Relaxed structures: amorphous In11Ag7Se52Te30

A learned potential made each cell by melting and quenching, and DFT then relaxed it at 0 K.

A cell of the glass, with its volume free (7 Ag, 11 In, 52 Se and 30 Te atoms), relaxed in r2SCAN+rVV10:
100
Lattice="14.31 0 0 0 14.31 0 0 0 14.31" pbc="T T T"
Te 7.194 1.241 0.074
Se 13.613 11.246 0.321
Se 12.785 1.401 0.389
Se 7.076 6.892 0.548
Ag 1.173 9.23 0.531
Se 3.883 10.113 0.455
Se 5.879 3.203 1.115
Se 10.836 5.393 1.109
Se 9.494 11.434 1.307
Se 5.465 11.771 1.309
Te 10.723 7.954 1.378
Ag 12.955 3.873 1.495
In 8.181 4.65 1.584
Se 9.456 2.178 1.922
Te 1.388 4.077 1.859
Ag 7.817 13.371 1.879
Se 4.511 6.163 2.07
Te 13.68 0.308 2.47
Se 1.737 12.035 2.532
Se 0.43 8.277 2.922
Se 2.314 2.013 3.064
Se 7.833 9.304 3.165
Ag 5.006 2.298 3.477
In 2.52 6.895 3.545
Te 11.751 11.259 3.564
Te 5.818 10.979 3.676
Te 3.541 13.298 3.837
Se 12.822 2.299 3.853
Ag 11.578 8.315 3.915
Se 6.72 0.302 4.004
Se 8.47 5.609 4.172
Te 8.78 1.738 4.341
Se 10.352 13.693 4.296
Te 11.019 5.498 4.442
In 1.244 10.281 4.38
Se 5.376 4.562 4.878
Se 1.029 5.242 5.124
In 0.84 2.464 5.355
Se 8.189 8.846 5.412
Se 4.191 7.721 5.472
Te 13.304 11.131 5.935
Se 0.288 14.085 5.984
Te 11.705 0.556 6.173
Se 2.614 13.188 6.213
Te 3.272 10.017 6.304
Se 12.383 8.732 6.364
Te 9.049 11.119 6.392
In 3.32 5.104 6.515
Te 7.306 4.136 6.622
Se 3.032 2.495 7.023
Se 10.862 5.995 6.985
Te 5.824 13.582 7.095
Te 0.674 7.456 7.382
Se 13.425 3.024 7.637
Se 6.993 6.237 7.977
Se 8.209 13.787 7.956
Se 11.332 13.216 8.174
Se 5.948 2.534 8.375
Se 9.635 3.361 8.402
In 13.084 5.485 8.555
Ag 10.981 8.45 8.604
Se 2.72 6.378 8.736
Se 8.792 10.111 8.689
Te 1.134 9.918 8.762
In 1.352 2.75 8.983
Te 13.936 13.777 9.149
Se 5.213 9.033 9.212
Se 4.804 13.033 9.357
Te 8.013 1.72 9.61
In 8.773 5.587 9.915
In 6.611 11.198 9.874
Te 11.958 10.636 10.157
Se 1.843 0.7 10.436
Se 0.975 4.934 10.431
Te 11.65 1.776 10.552
Te 11.357 6.543 10.56
Se 14.037 9.392 11
Te 3.628 9.672 11.046
Se 7.399 7.647 11.219
Te 5.441 5.077 11.508
Se 4.252 2.663 11.637
Se 12.948 13.966 11.568
Te 13.37 3.904 12.041
Se 5.65 0.864 12.136
Te 8.049 3.872 12.116
Se 10.619 10.123 12.27
Se 8.58 13.366 12.268
Se 7.104 11.526 12.447
Se 10.205 2.112 12.623
In 0.639 1.513 12.809
Te 1.899 7.438 12.844
Te 0.91 12.04 12.769
Se 5.193 9.027 13.117
Se 8.605 7.688 13.256
Te 10.697 12.428 13.604
In 3.971 5.676 13.901
Te 13.955 6.233 13.929
Ag 12.698 8.82 13.949
Se 2.577 3.299 13.991
Se 2.073 13.921 13.965

A cell of the glass, with its volume free (7 Ag, 11 In, 52 Se and 30 Te atoms), relaxed in r2SCAN+rVV10:
100
Lattice="14.3637 0 0 0 14.3637 0 0 0 14.3637" pbc="T T T"
Se 10.648 8.177 0.052
Se 10.038 4.598 0.361
Se 3.744 8.843 0.499
In 5.149 13.612 0.494
Te 3.767 4.336 0.748
Se 13.648 3.217 0.785
In 13.061 9.114 0.794
In 2.258 11.086 1.086
Se 7.881 12.784 1.098
Se 6.418 1.504 1.153
Ag 1.763 2.316 1.407
Se 10.386 2.681 1.655
Se 12.402 6.655 1.888
Te 2.76 6.852 1.905
Se 8.15 10.558 1.882
Se 6.993 7.144 2.022
Te 11.415 12.603 2.04
In 5.666 9.717 2.207
Se 4.269 12.069 2.451
Se 0.384 10.176 2.736
Se 13.58 13.619 2.897
In 7.652 0.165 3.115
Se 5.117 4.013 3.565
Se 13.496 5.33 3.67
Se 10.112 0.339 3.849
Te 7.627 3.736 3.774
Ag 4.927 6.599 3.801
Se 1.449 3.064 3.929
Se 1.393 8.394 3.945
Se 11.4 10.71 3.864
Te 3.53 1.327 4.443
Te 11.178 4.606 4.506
Se 9.152 7.767 4.481
Ag 8.574 10.565 4.517
Se 1.971 13.641 4.63
Se 5.529 8.937 4.763
Se 5.893 13.472 4.773
In 13.22 12.186 5.081
Te 14.06 1.66 5.415
Te 3.233 9.941 5.611
Te 2.932 5.604 5.722
Se 7.919 4.334 6.208
In 10.019 13.856 6.307
Te 7.972 7.009 6.456
Se 0.656 11.064 6.668
Te 12.037 3.223 6.756
Se 3.933 1.752 6.872
Te 0.307 5.648 7
Se 8.795 11.568 6.96
Se 12.495 13.815 7.016
Te 10.912 9.832 7.233
Te 6.592 13.711 7.237
Se 8.311 1.244 7.272
Te 1.683 13.34 7.391
Ag 1.399 1.96 7.635
Se 4.478 11.361 7.637
Se 4.109 6.722 7.655
Se 14.356 7.817 8.216
Ag 2.481 8.769 8.27
Te 10.409 6.689 8.405
Se 6.174 9.972 8.434
Se 10.036 4.191 8.904
Se 1.154 4.297 8.963
Te 12.397 11.225 9.126
Se 12.474 1.78 9.628
In 3.873 4.838 9.557
Se 6.52 5.359 9.872
Se 9.684 0.041 9.986
Se 3.77 2.195 10.044
Se 0.679 13.006 10.02
Te 0.559 1.181 10.249
Te 7.458 3.057 10.199
Se 9.125 7.617 10.485
Te 5.141 8.759 10.567
Ag 0.756 7.222 10.688
Te 2.714 10.042 10.82
Se 8.409 11.125 10.766
Se 13.208 9.576 10.94
Te 3.757 12.63 11.099
Te 7.513 13.512 11.189
In 11.355 3.508 11.338
Se 12.768 5.705 11.62
Te 11.454 13.385 11.572
Se 3.068 6.318 11.655
In 11.3 7.983 11.922
Te 5.438 2.155 11.997
Se 8.989 3.691 12.564
Te 10.143 11.168 12.7
Se 7.483 8.538 12.81
Se 5.526 11.953 12.814
Te 1.953 4.395 12.948
Se 12.997 1.987 13.294
Ag 8.07 1.165 13.467
Se 0.441 8.195 13.452
Te 2.731 0.529 13.955
Te 7.12 6.423 13.996
Se 1.101 12.893 13.989
In 13.865 5.776 14.072
Te 10.749 0.742 14.264
Se 12.671 11.589 14.289

A cell of the glass, with its volume free (7 Ag, 11 In, 52 Se and 30 Te atoms), relaxed in r2SCAN+rVV10:
100
Lattice="14.4126 0 0 0 14.4126 0 0 0 14.4126" pbc="T T T"
Se 5.885 0.013 0.004
Se 3.976 10.79 0.163
In 6.422 11.896 0.487
Se 11.275 0.067 0.615
Te 5.587 4.178 0.61
Se 10.581 7.732 0.77
Te 0.361 9.47 0.934
Se 8.447 6.673 1.041
Se 4.471 8.095 1.144
Se 13.201 4.996 1.173
Te 1.535 5.368 1.526
Se 9.138 13.881 1.481
Se 11.318 10.762 1.627
Se 10.065 3.482 1.949
Te 4.669 0.788 2.104
Se 4.302 5.846 2.128
In 6.895 8.601 2.059
Te 12.81 12.862 2.074
Se 2.701 13.598 2.06
Se 13.985 1.259 2.284
Te 11.991 6.776 2.651
Se 7.018 11.057 2.999
In 8.389 1.519 3.065
In 12.368 3.066 3.156
Se 6.596 3.499 3.196
In 8.542 5.28 3.447
In 9.628 11.856 3.511
Se 2.531 3.307 3.625
Te 3.144 11.79 3.935
In 1.284 0.99 4.244
Se 6.604 7.132 4.354
Se 11.85 13.041 4.411
Se 6.747 14.276 4.413
Se 1.852 7.42 4.545
Se 9.995 9.132 4.526
Se 0.758 12.299 4.639
Se 10.291 1.943 4.827
Se 12.997 4.681 5.077
In 1.152 4.982 5.169
Se 13.476 9.929 5.33
Se 3.272 0.156 5.793
Se 8.362 13.155 5.776
Se 9.669 4.868 5.916
Te 4.128 2.504 6.147
In 8.011 8.302 6.149
Se 13.805 1.1 6.23
Se 0.781 8.645 6.248
Se 11.585 8.747 6.259
Se 5.622 11.288 6.724
Se 3.625 9.998 6.782
Te 9.851 0.642 6.982
Te 7.657 3.2 7.05
Te 5.742 5.37 7.068
In 0.35 13.26 7.151
Se 2.202 3.849 7.355
Se 9.421 6.583 7.567
Se 14.094 5.712 7.95
Se 7.228 10.02 7.928
In 13.871 3.047 8.047
Te 10.664 11.222 8.092
Se 11.209 3.148 8.426
Te 5.558 1.556 8.46
Ag 5.114 13.225 8.536
Se 13.079 11.86 8.751
Se 2.591 10.317 8.905
Te 2.359 12.887 9.153
Ag 8.394 4.737 9.415
Se 4.958 5.11 9.504
Te 1.66 6.272 9.452
Se 2.451 1.67 9.807
Te 9.144 12.928 9.813
Te 11.796 8.54 10.021
Se 9.132 8.637 10.156
Se 0.085 1.774 10.348
Te 5.089 7.546 10.437
Te 11.255 1.571 10.476
Se 11.647 6.068 10.738
Se 0.305 8.047 10.811
Se 7.9 2.665 11.059
Ag 12.961 13.005 11.109
Te 5.775 12.373 11.205
Ag 8.065 10.769 11.31
Ag 5.388 3.008 11.494
Te 8.852 6.423 11.65
Ag 0.256 3.918 11.955
Te 3.961 10.487 12.03
Te 3.506 0.877 12.055
Te 10.521 13.315 12.263
Se 0.718 12.387 12.43
Se 6.396 6.988 12.507
Te 13.681 6.457 12.627
Te 11.629 3.107 12.678
Se 3.882 4.697 12.948
Te 8.748 3.509 13.259
Se 13.744 10.627 13.364
Te 2.209 2.795 13.699
Se 7.763 9.988 13.78
Ag 10.021 11.162 13.844
Te 1.748 7.413 13.977
Te 0.166 14.391 14.025

A cell of the glass, with its volume free (7 Ag, 11 In, 52 Se and 30 Te atoms), relaxed in r2SCAN+rVV10:
100
Lattice="14.4479 0 0 0 14.4479 0 0 0 14.4479" pbc="T T T"
Ag 5.828 5.292 0.027
Se 2.424 5.143 0.504
Se 5.509 0.379 0.657
Te 7.606 10.833 0.738
In 5.037 12.282 0.75
Se 11.73 4.976 0.855
Se 0.188 12.593 0.975
In 0.733 0.768 1.223
Se 3.317 8.971 1.526
Se 12.409 12.555 1.742
Se 3.78 3.707 1.761
Se 12.709 1.453 1.882
Se 8.709 12.999 1.881
Se 0.993 6.359 1.969
Te 13.886 4.17 2.149
Ag 1.33 10.523 2.057
Se 5.739 6.25 2.577
Se 7.825 7.432 2.709
Se 2.386 2.046 2.817
Se 3.893 11.881 3.04
Se 12.806 8.189 3.066
Se 7.389 9.671 3.091
Te 9.085 1.883 3.357
Te 9.892 4.622 3.669
Te 5.016 14.06 3.86
Se 12.205 12.08 3.997
Te 7.561 12.995 4.18
Te 14.201 10.27 4.351
Ag 12.566 3.989 4.508
Te 10.845 7.725 4.569
Se 0.701 0.162 4.723
Se 1.736 4.566 4.821
Te 2.166 8.381 4.839
In 6.129 5.152 4.932
Se 13.009 1.021 5.4
Se 5.48 2.658 5.385
Se 0.694 6.513 5.734
Se 9.763 1.531 5.803
Se 8.608 5.172 5.847
Te 1.201 12.472 5.96
Se 4.606 6.695 6.404
Te 10.102 13.331 6.411
Se 7.11 9.797 6.462
Se 1.655 3.177 6.716
Se 10.801 10.557 6.817
Ag 7.623 2.546 6.894
Se 12.403 4.34 7.044
Te 3.23 10.182 6.965
In 11.809 6.895 7.142
Se 6.888 11.979 7.257
In 4.13 3.216 7.523
Se 4.581 14.207 7.686
Te 12.468 14.408 7.713
Te 14.056 8.32 8.041
Se 4.85 5.634 8.533
In 8.672 9.295 8.476
Te 12.677 10.675 8.508
Se 7.208 5.84 8.833
Se 10.029 3.486 8.907
In 14.097 3.652 8.918
Se 3.036 8.604 8.902
Se 0.494 1.168 9.061
Se 10.087 7.2 9.133
Te 4.673 12.063 9.066
Se 4.259 1.392 9.391
Se 1.465 5.438 9.411
Te 7.585 2.798 9.662
Se 1.974 12.336 9.785
Te 8.378 0.031 9.892
Ag 10.935 1.226 10.012
Se 6.458 9.25 10.199
Te 9.637 11.23 10.355
Ag 11.488 8.99 10.746
Te 1.699 10.012 10.722
Te 11.902 3.756 10.913
Se 12.878 6.675 11.253
In 6.753 6.931 11.437
Se 7.334 11.143 11.514
In 14.393 0.948 11.588
Te 0.973 6.544 11.658
Te 4.621 5.192 11.975
Se 9.128 5.91 12.038
Te 11.942 14.172 12.068
Ag 6.512 3.197 12.398
Se 8.1 13.889 12.356
Te 5.409 0.638 12.542
Te 13.249 10.493 12.531
Se 3.148 2.072 12.664
Se 13.964 3.248 12.817
Se 4.133 11.441 12.9
Se 1.84 0.167 13.268
Se 10.07 8.441 13.354
Te 3.955 8.97 13.556
In 11.798 2.079 13.918
In 12.3 7.119 13.889
Te 10.856 10.844 13.948
Te 8.906 2.321 13.952
Se 6.382 8.267 13.966
Se 14.307 8.794 14.179
Te 8.711 5.059 14.399

A cell of the glass, with its volume free (7 Ag, 11 In, 52 Se and 30 Te atoms), relaxed in r2SCAN+rVV10:
100
Lattice="14.2894 0 0 0 14.2894 0 0 0 14.2894" pbc="T T T"
Se 11.68 8.49 0.015
Se 1.79 6.584 0.281
Se 8.394 5.975 0.433
In 14.255 8.399 0.579
Se 8.429 10.506 0.578
Ag 6.988 8.224 0.82
Te 4.424 9.464 0.776
Te 0.265 13.129 0.98
Te 10.764 6.032 1.294
Te 3.635 0.836 1.426
Ag 8.935 2.074 1.592
Te 7.369 12.39 1.981
Se 10.03 13.907 2.143
In 10.418 9.852 2.229
Se 3.844 4.845 2.474
Se 12.74 11.069 2.53
Se 4.989 11.27 2.513
Te 2.167 2.867 2.627
Se 14.038 6.246 2.786
Te 1.26 9.973 2.863
Te 12.45 2.333 3.086
Se 10.292 3.91 3.051
Se 0.027 0.12 3.238
Se 6.753 6.812 3.265
Se 5.47 0.565 3.622
Se 7.079 2.273 3.564
Te 10.347 7.412 3.695
Se 3.271 8.565 3.765
In 2.067 6.237 4.039
In 5.681 4.504 4.508
Te 13.557 8.668 4.479
Se 9.217 10.85 4.482
Ag 12.389 5.289 4.718
Te 10.073 13.401 4.668
In 12.864 12.618 4.765
Se 11.191 1.746 5.34
Te 6.173 8.158 5.332
Te 3.72 2.237 5.369
Te 2.831 12.11 5.723
Se 0.021 3.45 5.771
Se 2.151 4.406 6.119
Se 7.92 4.551 6.117
Se 0.596 7.32 6.226
Ag 10.691 9.758 6.383
Se 13.227 10.523 6.379
Te 8.045 2.092 6.487
Se 4.787 6.352 6.49
Se 7.171 12.584 6.521
Se 13.912 0.077 6.7
Se 8.425 8.108 6.778
Te 2.67 9.374 6.855
Se 11.122 5.405 7.136
Ag 4.785 13.458 7.206
Te 5.278 1.841 7.71
Se 10.744 12.689 7.769
Se 5.17 9.962 8.042
Te 1.48 13.102 8.041
In 11.721 0.987 8.102
Te 13.152 3.977 8.202
Te 11.722 7.676 8.186
Se 9.426 2.257 8.69
Te 8.378 12.576 8.674
In 7.58 7.24 9.093
Se 1.493 9.62 9.142
Se 3.073 4.76 9.234
Se 7.303 4.691 9.441
Ag 2.522 7.253 9.632
Se 5.186 8.316 9.704
Te 4.825 12.271 9.792
Se 0.496 2.259 9.907
Se 6.892 0.989 10.173
Se 12.056 10.171 10.156
Se 12.698 1.184 10.552
Se 11.763 4.247 10.718
Se 9.841 10.476 10.923
Se 0.928 13.179 10.92
Te 12.033 6.736 10.998
Te 4.528 4.043 11.127
Se 0.279 6.787 11.213
Te 4.645 0.411 11.308
In 2.538 11.106 11.251
Se 10.065 14.178 11.285
Te 8.908 8.142 11.498
In 0.485 4.177 11.725
Se 8.02 4.76 11.71
In 13.249 11.774 11.907
In 8.51 1.97 12.124
Ag 6.405 8.981 12.157
Te 5.498 6.217 12.801
Se 3.161 7.457 12.799
Se 2.804 3.528 12.898
Se 4.778 10.863 12.886
Se 0.78 10.467 13.313
Te 11.197 13.106 13.319
Se 10.399 3.054 13.822
Te 6.057 13.643 13.792
Se 1.606 0.567 13.95
Se 6.863 1.779 14.169
Te 12.607 1.897 14.171
Se 13.865 4.119 14.218

A cell of the glass, with its volume free (7 Ag, 11 In, 52 Se and 30 Te atoms), relaxed in r2SCAN+rVV10:
100
Lattice="14.5312 0 0 0 14.5312 0 0 0 14.5312" pbc="T T T"
Se 2.453 5.734 0.495
Te 9.018 0.604 0.568
Se 9.272 4.691 0.773
Se 4.958 14.308 0.755
Se 5.274 3.965 0.888
Se 8.169 8.919 0.907
Te 2.86 11.74 1.124
Ag 1.173 13.965 1.106
Te 12.85 5.614 1.238
Te 11.279 3.262 1.329
Se 1.782 2.15 1.369
Te 12.26 9.589 1.696
Se 11.82 13.511 1.776
In 6.591 12.578 1.941
Te 4.257 7.059 2.026
In 0.723 4.436 2.117
Se 1.219 9.992 2.167
Se 13.052 11.777 2.756
Se 7.932 0.363 2.944
In 3.997 0.989 2.882
Se 9.089 11.354 2.852
Se 5.586 3.11 3.053
Se 7.733 6.378 3.155
Te 2.588 8.551 3.693
Se 1.577 0.051 3.784
Se 5.203 11.66 3.998
Se 6.188 7.911 4.079
Se 10.469 8.508 4.148
Se 13.048 1.561 4.197
Te 10.783 2.752 4.287
Te 9.626 13.489 4.291
Te 11.222 5.911 4.394
In 7.362 10.248 4.511
Se 1.18 4.97 4.595
Se 7.79 4.752 4.873
Te 5.539 14.433 5.224
Ag 13.757 6.511 5.362
Te 1.644 12.622 5.439
Se 4.159 3.947 5.519
Te 13.978 9.204 5.753
In 14.453 3.023 5.879
Te 5.968 2.401 6.491
Te 11.266 9.168 6.465
Se 11.415 11.883 6.514
Te 9.496 5.663 6.573
Se 9.938 1.313 6.657
Ag 4.037 12.769 6.806
Se 8.079 9.923 7.013
Te 12.137 0.242 7.245
Te 1.995 1.655 7.413
Te 3.004 8.169 7.397
Se 2.796 4.389 7.49
Se 13.328 4.628 7.559
Se 0.754 13.691 7.611
Te 9.031 12.182 7.672
Se 5.366 7.252 7.856
Ag 0.54 10.463 7.869
Te 3.267 10.682 8.465
Se 5.422 13.81 8.669
Se 7.163 4.136 9.016
In 4.697 4.927 9.274
Te 12.511 3.253 9.636
Se 11.853 13.579 9.613
Se 1.199 2.43 9.904
Se 0.477 7.086 9.904
Se 8.627 7.406 9.976
In 6.255 8.491 10.09
Se 11.535 5.578 10.191
Se 11.513 9.318 10.181
Te 13.575 10.833 10.214
Ag 9.893 11.603 10.19
Se 9.495 1.915 10.385
Se 3.497 2.379 10.636
Se 7.011 10.947 10.567
Te 5.017 12.513 10.758
Se 7.821 5.398 10.918
Se 0.921 9.082 11.02
Se 7.689 0.786 11.333
Te 0.389 14.142 11.27
Se 3.829 5.567 11.636
Te 4.093 8.099 11.864
Se 10.963 2.254 12.216
Se 6.342 2.516 12.159
In 14.501 5.979 12.229
In 11.851 14.309 12.209
Se 0.316 3.293 12.425
Se 11.872 5.813 12.492
In 11.059 9.787 12.809
Te 9.886 12.345 12.846
Ag 14.26 12.02 12.977
Te 2.575 14.301 12.973
Se 2.479 11.247 13.208
Te 2.718 2.672 13.282
Se 9.513 7.926 13.784
Se 13.473 9.699 13.901
Se 0.949 7.409 14.224
Te 6.657 10.689 14.319
In 7.483 2.879 14.506
Ag 4.651 8.805 14.48
Se 13.317 14.111 14.513
